Relaxed structures: In0.375Ga0.625As0.875Sb0.125/In0.625Ga0.375As on InP(001)

Each layer is strained to the substrate's lattice, and an alloy is one quasirandom cell.

A superlattice of the two layers (As46Ga22In26Sb2), relaxed in r2SCAN:
96
Lattice="8.3226 0 0 0 8.3226 0 0 0 35.4849" pbc="T T T"
In 0.028 0.006 0.853
In 4.138 0.008 0.897
In 0.028 4.152 0.894
Ga 4.145 4.155 0.877
As 6.14 4.15 2.313
As 6.254 0.014 2.413
As 2.195 4.151 2.385
As 2.073 0.015 2.494
Ga 6.215 2.112 3.731
Ga 6.216 6.215 3.679
Ga 2.12 2.117 3.818
Ga 2.119 6.213 3.765
As 8.29 6.144 5.014
As 8.287 2.187 5.089
As 4.209 6.242 5.118
As 4.211 2.079 5.194
Ga 4.255 4.196 6.518
Ga 8.221 4.203 6.499
Ga 4.257 8.284 6.527
In 8.24 8.294 6.522
Sb 2.07 4.232 7.965
As 6.242 4.251 7.962
Sb 2.187 8.245 8.092
As 6.141 8.226 8.076
In 6.204 2.112 9.501
Ga 6.206 6.201 9.491
In 2.114 2.124 9.714
Ga 2.109 6.192 9.662
As 8.281 6.243 10.894
As 4.2 6.122 11.006
As 8.261 2.063 11.098
As 4.223 2.197 11.207
In 8.295 4.211 12.546
In 4.19 8.27 12.542
Ga 4.197 4.211 12.586
In 8.292 8.258 12.588
As 2.17 4.194 13.997
As 6.159 4.198 14.064
As 2.105 8.301 14.109
As 6.216 8.298 14.175
Ga 2.119 2.119 15.385
Ga 6.209 2.119 15.43
Ga 2.118 6.212 15.435
Ga 6.208 6.214 15.49
As 0.017 2.108 16.703
As 0.018 6.219 16.746
As 4.148 2.167 16.821
As 4.145 6.162 16.861
In 0.018 0.013 18.277
In 4.143 0.013 18.334
In 0.02 4.152 18.325
Ga 4.147 4.156 18.279
As 6.126 4.155 19.725
As 6.258 0.008 19.845
As 2.203 4.155 19.78
As 2.064 0.009 19.901
In 6.205 6.204 21.345
In 2.123 2.121 21.424
In 6.205 2.121 21.358
In 2.123 6.205 21.41
As 8.296 2.192 22.91
As 8.296 6.131 22.901
As 4.196 2.079 23.024
As 4.196 6.246 23.015
Ga 4.196 4.164 24.361
Ga 8.276 4.164 24.351
Ga 4.207 8.322 24.377
In 8.276 8.321 24.355
As 2.072 4.163 25.624
As 2.184 -0.001 25.729
As 6.236 4.163 25.797
As 6.137 -0.001 25.904
In 2.112 2.117 27.231
Ga 6.203 2.116 27.23
In 2.112 6.206 27.233
Ga 6.203 6.207 27.23
As 8.219 2.069 28.626
As 8.218 6.253 28.626
As 4.261 2.191 28.737
As 4.261 6.132 28.736
In 4.206 -0.001 30.186
Ga 4.219 4.163 30.204
In 8.284 4.162 30.179
In 8.269 8.321 30.223
As 2.183 4.164 31.589
As 6.155 4.164 31.701
As 2.096 8.32 31.715
As 6.217 8.32 31.829
In 2.126 2.123 33.231
In 2.126 6.2 33.242
In 6.203 2.123 33.325
In 6.203 6.2 33.335
As 0.033 2.101 34.783
As 0.032 6.219 34.8
As 4.132 2.178 34.912
As 4.132 6.147 34.927
